Relaxed surfaces of Zr3AlO (Cmcm)

Miller indices refer to the conventional cell with roughly a = 3.4 Å, b = 11.4 Å, c = 9.0 Å. A slab's termination, or an adsorbate's site, needn't be the most stable one. Unless it was free, the lattice is the bulk crystal's, which may come from another functional.

A (130) slab with OH added as an adsorbate (Al6HO7Zr18), relaxed in RPBE with the first 16 atoms held:
32
Lattice="7.7083 0 0 0 9.003 0 0 0 21.3001" pbc="T T F"
Al 2.16 6.752 6.201
Zr 7.585 4.889 6.652
Zr 7.585 8.616 6.652
O 5.401 0.046 6.817
O 5.401 4.455 6.817
Zr 5.034 6.752 6.802
Al 0.963 2.251 6.998
Zr 3.231 0.415 7.205
Zr 3.231 4.087 7.205
Zr 5.802 2.251 7.38
Al 7.645 6.752 8.701
Zr 2.774 6.752 9.031
Zr 5.475 4.975 9.327
Zr 5.475 8.53 9.327
O 3.164 0 9.4
O 3.164 4.501 9.4
Zr 0.866 0.464 9.474
Zr 0.866 4.038 9.474
Zr 3.592 2.251 9.739
Al 6.423 2.251 10.068
Zr 0.502 6.753 11.425
Zr 3.118 4.893 11.604
Zr 3.118 8.611 11.604
Al 5.373 6.753 11.822
O 0.935 4.58 11.955
O 0.934 8.927 11.953
Zr 1.28 2.251 12.051
Zr 6.421 0.465 12.181
Zr 6.422 4.041 12.179
Al 4.051 2.252 12.576
O 7.327 2.253 13.528
H 7.351 2.255 14.498

A (130) slab with OH added as an adsorbate (Al6HO7Zr18), relaxed in RPBE with the first 16 atoms held:
32
Lattice="7.7083 0 0 0 9.003 0 0 0 21.3001" pbc="T T F"
Al 2.16 6.752 6.201
Zr 7.585 4.889 6.652
Zr 7.585 8.616 6.652
O 5.401 0.046 6.817
O 5.401 4.455 6.817
Zr 5.034 6.752 6.802
Al 0.963 2.251 6.998
Zr 3.231 0.415 7.205
Zr 3.231 4.087 7.205
Zr 5.802 2.251 7.38
Al 7.645 6.752 8.701
Zr 2.774 6.752 9.031
Zr 5.475 4.975 9.327
Zr 5.475 8.53 9.327
O 3.164 0 9.4
O 3.164 4.501 9.4
Zr 0.862 0.471 9.462
Zr 0.862 4.03 9.462
Zr 3.559 2.251 9.769
Al 6.392 2.251 10.078
Zr 0.565 6.752 11.478
Zr 3.13 4.973 11.635
Zr 3.13 8.532 11.635
Al 5.466 6.752 11.728
O 0.897 0.054 11.944
O 0.897 4.448 11.944
Zr 1.335 2.251 11.977
Zr 6.436 0.399 12.131
Zr 6.436 4.103 12.131
Al 4.183 2.251 12.589
O 2.321 6.752 12.888
H 2.356 6.751 13.859

A (130) slab with N added as an adsorbate (Al6NO6Zr18), relaxed in RPBE with the first 16 atoms held:
31
Lattice="7.7083 0 0 0 9.003 0 0 0 21.3001" pbc="T T F"
Al 2.16 6.752 6.201
Zr 7.585 4.889 6.652
Zr 7.585 8.616 6.652
O 5.401 0.046 6.817
O 5.401 4.455 6.817
Zr 5.034 6.752 6.802
Al 0.963 2.251 6.998
Zr 3.231 0.415 7.205
Zr 3.231 4.087 7.205
Zr 5.802 2.251 7.38
Al 7.645 6.752 8.701
Zr 2.774 6.752 9.031
Zr 5.475 4.975 9.327
Zr 5.475 8.53 9.327
O 3.164 0 9.4
O 3.164 4.501 9.4
Zr 0.849 0.473 9.491
Zr 0.849 4.028 9.491
Zr 3.542 2.251 9.689
Al 6.383 2.251 10.089
Zr 0.532 6.752 11.387
Zr 3.161 4.909 11.598
Zr 3.161 8.596 11.598
Al 5.392 6.752 11.837
O 0.977 4.599 11.915
O 0.977 8.905 11.915
Zr 1.298 2.251 12.073
Zr 6.537 0.474 12.305
Zr 6.537 4.028 12.305
Al 4.106 2.251 12.476
N 7.195 2.251 13.142

A (130) slab with N added as an adsorbate (Al6NO6Zr18), relaxed in RPBE with the first 16 atoms held:
31
Lattice="7.7083 0 0 0 9.003 0 0 0 21.3001" pbc="T T F"
Al 2.16 6.752 6.201
Zr 7.585 4.889 6.652
Zr 7.585 8.616 6.652
O 5.401 0.046 6.817
O 5.401 4.455 6.817
Zr 5.034 6.752 6.802
Al 0.963 2.251 6.998
Zr 3.231 0.415 7.205
Zr 3.231 4.087 7.205
Zr 5.802 2.251 7.38
Al 7.645 6.752 8.701
Zr 2.774 6.752 9.031
Zr 5.475 4.975 9.327
Zr 5.475 8.53 9.327
O 3.164 0 9.4
O 3.164 4.501 9.4
Zr 0.872 0.453 9.492
Zr 0.872 4.049 9.492
Zr 3.579 2.251 9.787
Al 6.442 2.25 10.042
Zr 0.475 6.752 11.413
Zr 3.07 4.897 11.603
Zr 3.071 8.607 11.603
Al 5.309 6.752 11.828
Zr 1.292 2.25 12.023
O 0.87 4.574 11.981
O 0.871 8.928 11.981
Zr 6.376 0.461 12.252
Zr 6.376 4.038 12.254
Al 4 2.249 12.778
N 5.922 2.249 13.168

A (130) slab with Zr6O2 beyond the crystal's formula (Al18O20Zr60), relaxed in r2SCAN:
98
Lattice="8.9096 0 0 0 15.2912 0 0 0 26.3098" pbc="T T F"
Al 6.682 13.081 7.424
Zr 4.898 0.102 7.949
Zr 8.466 0.102 7.949
Zr 6.682 10.266 7.927
O 0.042 2.269 8.041
O 4.413 2.269 8.041
Zr 6.682 2.659 8.009
Zr 4.913 7.708 8.013
Zr 8.452 7.708 8.013
O 0.028 9.878 8.073
O 4.427 9.878 8.073
Al 2.227 6.713 8.285
Al 2.227 14.304 8.34
Zr 0.388 12.067 8.425
Zr 4.067 12.067 8.425
Zr 0.53 4.395 8.491
Zr 3.924 4.395 8.491
Zr 2.227 1.849 8.579
Zr 2.227 9.503 8.56
Al 6.682 0.12 10.087
Zr 6.682 4.961 10.064
Al 6.682 7.77 10.119
Zr 6.682 12.556 10.242
Zr 4.869 2.272 10.434
Zr 8.496 2.272 10.434
Zr 4.852 9.9 10.422
Zr 8.513 9.9 10.422
O 0.03 4.548 10.625
O 4.425 4.548 10.625
O 0.021 12.184 10.607
O 4.433 12.184 10.607
Zr 0.453 6.802 10.776
Zr 4.002 6.802 10.776
Zr 0.443 14.448 10.797
Zr 4.012 14.448 10.797
Zr 2.227 11.769 10.944
Zr 2.227 4.084 11.014
Al 2.227 1.306 11.314
Al 2.227 8.977 11.304
Al 6.682 2.328 12.615
Al 6.682 9.972 12.57
Zr 6.682 7.145 12.841
Zr 6.682 14.788 12.833
Zr 4.869 4.521 12.853
Zr 8.496 4.521 12.853
Zr 4.853 12.149 12.872
Zr 8.512 12.149 12.872
O 0 6.757 13.155
O 4.455 6.757 13.155
O 0 14.402 13.155
O 4.455 14.402 13.155
Zr 0.398 1.365 13.438
Zr 4.057 1.365 13.438
Zr 2.227 6.369 13.469
Zr 0.414 8.992 13.457
Zr 4.041 8.992 13.457
Zr 2.227 14.017 13.477
Al 2.227 3.542 13.74
Al 2.227 11.186 13.695
Al 6.682 4.537 15.006
Al 6.682 12.208 14.996
Zr 6.682 9.429 15.296
Zr 6.682 1.745 15.366
Zr 4.908 6.712 15.534
Zr 8.456 6.712 15.534
Zr 4.897 14.357 15.513
Zr 8.467 14.357 15.513
O 4.476 1.329 15.703
O 8.888 1.329 15.703
O 4.484 8.966 15.685
O 8.88 8.966 15.685
Zr 0.397 3.614 15.887
Zr 4.058 3.614 15.887
Zr 0.414 11.242 15.876
Zr 4.041 11.242 15.876
Zr 2.227 0.958 16.068
Al 2.227 5.744 16.191
Zr 2.227 8.553 16.246
Al 2.227 13.393 16.223
Zr 6.682 4.01 17.749
Zr 6.682 11.665 17.731
Zr 4.985 9.119 17.818
Zr 8.379 9.119 17.818
Zr 4.843 1.446 17.885
Zr 8.522 1.446 17.885
Al 6.682 6.8 18.025
Al 6.682 14.5 17.969
O 4.482 3.635 18.237
O 8.882 3.635 18.237
Zr 0.458 5.806 18.297
Zr 3.997 5.806 18.297
Zr 2.227 10.855 18.301
O 4.496 11.245 18.268
O 8.868 11.245 18.268
Zr 2.227 3.248 18.382
Zr 0.443 13.411 18.361
Zr 4.012 13.411 18.361
Al 2.227 0.433 18.886

A (130) slab with Al2Zr6 beyond the crystal's formula (Al20O18Zr60), relaxed in r2SCAN:
98
Lattice="8.9096 0 0 0 15.2912 0 0 0 26.3098" pbc="T T F"
Al 6.654 5.453 7.401
Al 6.654 13.114 7.398
Zr 8.484 7.64 7.844
Zr 6.683 2.661 7.92
Zr 4.891 0.096 7.959
Zr 8.489 0.081 7.968
Zr 4.845 7.741 7.958
Zr 6.718 10.271 8.012
O 0.024 2.277 8.055
O 4.43 2.286 8.052
O 4.399 9.925 8.077
Zr 0.37 4.478 8.41
Zr 4.066 4.465 8.418
Al 2.227 6.685 8.389
Zr 4.118 12.104 8.412
Zr 0.386 12.18 8.403
Al 2.254 14.353 8.399
Zr 2.225 1.908 8.556
Zr 2.213 9.542 8.626
Al 6.712 7.812 10.038
Al 6.685 0.114 10.095
Zr 6.683 4.946 10.226
Zr 6.692 12.552 10.241
Zr 4.87 2.266 10.42
Zr 8.5 2.266 10.419
Zr 4.834 9.916 10.433
Zr 8.545 9.966 10.484
O 4.436 4.547 10.596
O 0.018 4.553 10.597
O 0.017 12.208 10.643
O 4.427 12.2 10.62
Zr 0.448 6.819 10.808
Zr 4.012 6.811 10.815
Zr 0.45 14.452 10.797
Zr 4.018 14.458 10.805
Zr 2.226 4.135 10.938
Zr 2.214 11.771 10.918
Al 2.233 1.345 11.284
Al 2.239 8.977 11.349
Al 6.686 2.343 12.612
Al 6.674 9.987 12.613
Zr 6.684 7.146 12.818
Zr 6.679 14.791 12.83
Zr 4.846 4.516 12.853
Zr 8.53 4.513 12.856
Zr 4.854 12.152 12.881
Zr 8.5 12.17 12.9
O 0 6.757 13.155
O 4.455 6.757 13.155
O 0 14.402 13.155
O 4.455 14.402 13.155
Zr 0.41 1.343 13.409
Zr 4.056 1.361 13.429
Zr 2.226 6.367 13.492
Zr 0.38 9 13.454
Zr 4.064 8.998 13.456
Zr 2.23 14.014 13.479
Al 2.236 3.526 13.697
Al 2.223 11.171 13.698
Al 6.67 4.537 14.961
Al 6.676 12.169 15.026
Zr 6.696 1.742 15.391
Zr 6.683 9.378 15.372
Zr 4.898 6.702 15.495
Zr 8.462 6.694 15.502
Zr 4.891 14.347 15.505
Zr 8.46 14.353 15.513
O 4.482 1.313 15.69
O 8.892 1.306 15.666
O 4.474 8.966 15.714
O 8.892 8.96 15.712
Zr 0.365 3.547 15.825
Zr 4.076 3.597 15.877
Zr 0.41 11.247 15.89
Zr 4.04 11.248 15.89
Zr 2.217 0.962 16.069
Zr 2.227 8.568 16.084
Al 2.225 13.4 16.214
Al 2.197 5.702 16.272
Zr 6.697 3.971 17.684
Zr 6.685 11.605 17.754
Zr 8.524 1.334 17.907
Zr 4.791 1.409 17.897
Al 6.682 6.829 17.921
Zr 4.843 9.048 17.891
Zr 8.54 9.035 17.9
Al 6.655 14.452 17.911
O 4.511 3.589 18.233
Zr 2.191 3.242 18.298
O 4.48 11.228 18.257
O 8.885 11.236 18.254
Zr 0.421 13.432 18.342
Zr 4.065 5.773 18.351
Zr 2.226 10.853 18.39
Zr 4.019 13.417 18.351
Zr 0.426 5.874 18.466
Al 2.255 0.4 18.912
Al 2.256 8.06 18.909

A (130) slab with Al2 beyond the crystal's formula (Al18O16Zr48), relaxed in r2SCAN:
82
Lattice="8.9096 0 0 0 15.2912 0 0 0 26.4715" pbc="T T F"
Al 2.227 11.021 7.939
Al 6.682 10.08 8.81
Al 6.682 2.346 8.853
Zr 4.718 12.2 9.191
Zr 8.646 12.2 9.191
Zr 4.875 4.628 9.253
Zr 8.489 4.628 9.253
Zr 6.682 7.227 9.259
Zr 6.682 14.799 9.314
O 0.015 6.832 9.374
O 4.44 6.832 9.374
O 0.003 14.427 9.402
O 4.452 14.427 9.402
Al 2.227 3.581 9.633
Zr 0.484 9.053 9.707
Zr 3.971 9.053 9.707
Zr 0.419 1.313 9.821
Zr 4.036 1.313 9.821
Zr 2.227 6.439 9.827
Zr 2.227 14.027 9.836
Al 2.227 11.243 10.375
Al 6.682 12.232 11.266
Al 6.682 4.584 11.363
Zr 6.682 9.376 11.588
Zr 6.682 1.743 11.658
Zr 4.864 6.751 11.713
Zr 8.5 6.751 11.713
Zr 4.856 14.396 11.768
Zr 8.509 14.396 11.768
O 0.016 9.02 11.914
O 4.439 9.02 11.914
O 0.024 1.378 12.017
O 4.43 1.378 12.017
Zr 0.453 3.651 12.122
Zr 4.001 3.651 12.122
Zr 2.227 8.654 12.319
Zr 0.306 11.301 12.288
Zr 4.149 11.301 12.288
Zr 2.227 0.936 12.381
Al 2.227 5.829 12.548
Al 2.227 13.403 12.602
Al 6.682 6.867 13.869
Al 6.682 14.441 13.923
Zr 6.682 4.043 14.09
Zr 4.761 8.969 14.183
Zr 8.603 8.969 14.183
Zr 6.682 11.616 14.153
Zr 4.908 1.328 14.349
Zr 8.456 1.328 14.349
O 4.479 3.601 14.454
O 8.885 3.601 14.454
O 4.47 11.25 14.557
O 8.894 11.25 14.557
Zr 0.401 5.874 14.704
Zr 4.054 5.874 14.704
Zr 2.227 3.236 14.813
Zr 0.41 13.519 14.758
Zr 4.045 13.519 14.758
Zr 2.227 10.894 14.883
Al 2.227 0.396 15.108
Al 2.227 8.038 15.206
Al 6.682 9.027 16.097
Zr 6.682 6.243 16.635
Zr 6.682 13.832 16.645
Zr 4.873 3.666 16.65
Zr 8.491 3.666 16.65
Al 6.682 1.398 16.838
Zr 4.939 11.217 16.765
Zr 8.426 11.217 16.765
O 4.458 5.844 17.07
O 8.907 5.844 17.07
O 4.469 13.438 17.098
O 8.895 13.438 17.098
Zr 0.42 0.351 17.218
Zr 4.035 0.351 17.218
Zr 2.227 5.471 17.158
Zr 2.227 13.043 17.213
Zr 0.263 8.07 17.28
Zr 4.192 8.07 17.28
Al 2.227 2.633 17.618
Al 2.227 10.19 17.662
Al 6.682 9.25 18.532

A (130) slab with AlZrO beyond the crystal's formula (Al20O20Zr58), relaxed in r2SCAN:
98
Lattice="8.9096 0 0 0 15.2912 0 0 0 26.3098" pbc="T T F"
Al 6.677 13.089 7.443
Al 6.676 5.62 7.644
Zr 4.905 0.11 7.931
Zr 8.457 0.123 7.945
Zr 4.646 7.744 7.903
Zr 6.822 10.247 7.934
Zr 6.686 2.728 7.96
O 4.376 9.89 8.038
O 0.038 2.311 8.076
O 4.449 2.297 8.072
O 0.047 10.113 8.109
Al 2.262 14.368 8.297
Zr 4.076 12.055 8.408
Zr 0.397 4.444 8.484
Zr 4.06 4.468 8.49
Al 2.196 6.666 8.534
Zr 2.094 9.532 8.541
Zr 0.411 12.203 8.468
Zr 2.229 1.897 8.579
Al 6.757 7.627 9.756
Al 6.677 0.093 10.082
Zr 4.908 9.824 10.348
Zr 6.676 12.535 10.254
Zr 4.844 2.245 10.432
Zr 8.504 2.241 10.443
Zr 6.673 4.823 10.374
Zr 8.493 9.904 10.442
O 0.008 4.508 10.647
O 0.022 12.175 10.628
O 4.423 12.162 10.585
O 4.422 4.528 10.662
Zr 4.052 6.793 10.842
Zr 4.002 14.442 10.773
Zr 0.464 14.457 10.8
Zr 0.466 6.746 10.909
Zr 2.221 4.129 10.981
Zr 2.236 11.729 10.957
Al 2.219 8.954 11.242
Al 2.237 1.328 11.314
Al 6.67 2.336 12.601
Al 6.674 10.034 12.594
Zr 6.682 7.187 12.694
Zr 4.845 12.179 12.846
Zr 6.676 14.79 12.826
Zr 4.852 4.515 12.925
Zr 8.509 4.497 12.906
Zr 8.521 12.183 12.885
O 0 6.757 13.155
O 4.455 6.757 13.155
O 0 14.402 13.155
O 4.455 14.402 13.155
Zr 0.389 1.331 13.424
Zr 0.4 9.016 13.404
Zr 4.058 8.998 13.385
Zr 4.065 1.334 13.463
Zr 2.234 14.014 13.484
Zr 2.227 6.327 13.616
Al 2.236 3.479 13.716
Al 2.24 11.177 13.709
Al 6.672 12.186 14.995
Al 6.691 4.559 15.068
Zr 6.689 9.384 15.329
Zr 6.674 1.785 15.353
Zr 8.443 6.768 15.401
Zr 4.857 6.72 15.468
Zr 8.446 14.348 15.51
Zr 4.908 14.362 15.537
O 4.487 8.986 15.648
O 8.888 1.339 15.682
O 4.486 1.351 15.725
O 8.902 9.005 15.663
Zr 0.417 3.609 15.868
Zr 2.237 8.691 15.936
Zr 0.405 11.272 15.867
Zr 4.066 11.268 15.878
Zr 4.002 3.69 15.961
Zr 2.234 0.979 16.056
Al 2.233 13.42 16.228
Al 2.153 5.887 16.554
Zr 6.68 11.616 17.731
Zr 8.499 1.31 17.842
Zr 6.816 3.981 17.769
Al 6.714 6.848 17.776
Zr 4.849 9.045 17.82
Zr 8.512 9.069 17.826
Zr 4.834 1.458 17.901
Al 6.647 14.436 18.013
O 8.863 3.4 18.201
O 4.461 11.217 18.238
O 8.872 11.202 18.234
O 4.534 3.623 18.271
Zr 2.087 3.267 18.376
Zr 4.263 5.769 18.407
Zr 2.224 10.785 18.35
Zr 0.453 13.39 18.365
Zr 4.005 13.403 18.378
Al 2.234 7.894 18.666
Al 2.232 0.425 18.867

A (130) slab with Zr6O2 beyond the crystal's formula (Al8O10Zr30), relaxed in r2SCAN:
48
Lattice="7.6456 0 0 0 8.9096 0 0 0 25.8272" pbc="T T F"
O 0.928 0.048 7.814
O 0.928 4.407 7.814
Zr 3.075 4.91 7.76
Zr 0.549 6.682 7.758
Zr 3.075 8.454 7.76
Al 4.124 2.227 8.042
Zr 6.441 0.532 8.246
Zr 6.441 3.923 8.246
Zr 1.341 2.227 8.327
Zr 5.844 6.682 9.812
Al 3.023 6.682 9.862
Zr 0.887 4.859 10.188
Zr 0.887 8.506 10.188
O 6.256 0.028 10.375
O 6.256 4.427 10.375
Zr 4.005 0.447 10.531
Zr 4.005 4.008 10.531
Zr 6.716 2.227 10.767
Al 1.854 2.227 11.077
Al 0.822 6.682 12.339
Zr 6.27 4.861 12.609
Zr 3.644 6.682 12.59
Zr 6.27 8.503 12.609
O 4.03 0 12.914
O 4.03 4.455 12.914
Zr 1.789 0.406 13.219
Zr 4.416 2.227 13.238
Zr 1.789 4.048 13.219
Al 7.238 2.227 13.488
Al 6.206 6.682 14.75
Zr 1.343 6.682 15.061
Zr 4.055 4.902 15.297
Zr 4.055 8.463 15.297
O 1.804 4.483 15.452
O 1.804 8.881 15.452
Zr 7.173 0.404 15.639
Zr 7.173 4.051 15.639
Zr 2.216 2.227 16.015
Al 5.037 2.227 15.966
Zr 6.719 6.682 17.5
Zr 1.619 4.987 17.581
Zr 1.619 8.378 17.581
Al 3.936 6.682 17.785
O 7.132 4.503 18.013
O 7.132 8.862 18.013
Zr 4.985 0.455 18.067
Zr 7.511 2.227 18.069
Zr 4.985 3.999 18.067
